Relaxed point defects in Ni5Si2 (Cccm)

Each is one defect in a periodic cell, named by the atoms that it adds and removes. Nearby atoms may have rearranged, and its site needn't be the most stable one. Unless it was free, the lattice is the bulk crystal's, which may come from another functional.

One interstitial P atom (Ni60PSi24), relaxed in r2SCAN with the lattice free:
85
Lattice="-0.0366 -0.0287 9.8452 -0.0323 -11.0648 0.0337 8.4267 -5.522 4.9067" pbc="T T T"
Ni 0.07 -2.545 1.328
Si 4.131 -12.402 2.496
Ni 3.639 -10.094 2.453
Si 1.395 -9.731 2.468
Si 1.288 -6.864 2.485
Ni 0.9 -4.556 2.513
Ni 1.879 -12.079 2.559
Ni 5.694 -13.634 3.715
Ni 5.656 -11.034 3.714
Ni 5.657 -8.512 3.701
Ni 2.94 -8.023 3.679
Ni 2.83 -5.552 3.719
Ni 2.708 -3.063 3.71
Ni 0.066 -2.548 3.762
Ni 1.72 -9.864 4.662
Ni 3.832 -12.303 4.779
Si 4.083 -9.765 4.767
Ni 0.896 -6.619 4.855
Ni 6.503 -6.481 4.861
Si 1.589 -1.249 4.947
Si 6.866 -15.281 4.973
Si 7.059 -12.329 5.004
Si 4.304 -6.822 4.979
Ni 4.662 -4.462 4.974
Si 1.307 -4.303 4.984
Ni 7.523 -10.079 5.085
Ni 5.878 -8.47 6.102
Ni 8.326 -14.019 6.19
Ni 5.559 -13.577 6.216
Ni 0.157 -11.047 6.241
Ni 5.443 -11.02 6.221
Ni 0.01 -8.523 6.202
Ni 2.676 -8.158 6.171
Ni 2.77 -5.599 6.193
Ni 8.408 -5.532 6.18
Ni 2.813 -3.015 6.192
Ni 0.023 -2.565 6.204
Ni 2.958 -10.788 6.422
Ni 7.422 -12.059 7.447
Si 7.131 -9.804 7.442
Si 4.255 -9.261 7.438
Si 1.272 -6.828 7.441
Si 6.933 -6.807 7.402
Ni 4.646 -6.728 7.392
Ni 6.491 -4.508 7.358
Si 4.286 -4.329 7.412
Si 4.001 -12.442 7.527
Ni 0.938 -4.477 7.47
Si 1.444 -9.771 7.638
Ni 1.714 -1.323 7.626
Ni 8.24 -14.058 8.608
Ni 8.348 -5.574 8.644
Ni 5.585 -13.612 8.677
Ni -0.051 -11.051 8.728
Ni 5.436 -10.961 8.663
Ni 5.895 -8.41 8.722
Ni 2.718 -8.12 8.699
Ni 2.814 -5.6 8.668
Ni 2.905 -3.102 8.71
Ni 7.515 -10.062 9.849
Si 6.914 -15.317 9.923
Si 7.084 -12.355 9.878
Si 4.331 -6.796 9.893
Ni 0.852 -6.59 9.903
Ni 4.706 -4.499 9.947
Si 1.288 -4.291 9.883
Si 1.458 -1.338 9.927
Ni 3.662 -12.151 9.984
Ni 1.877 -10.069 10.036
P 4.05 -9.867 10.023
Ni 6.545 -6.509 10.125
Ni 5.633 -13.603 11.133
Ni 5.608 -11.082 11.113
Ni 5.488 -8.589 11.088
Ni 2.838 -8.05 11.11
Ni 2.779 -5.562 11.125
Ni 2.743 -3.04 11.138
Ni 6.546 -4.548 12.228
Ni 7.487 -12.089 12.33
Si 7.12 -9.766 12.309
Ni 4.752 -6.542 12.324
Si 6.991 -6.834 12.353
Si 4.295 -4.249 12.36
Ni 8.293 -14.038 13.574
Ni 8.287 -8.138 13.645
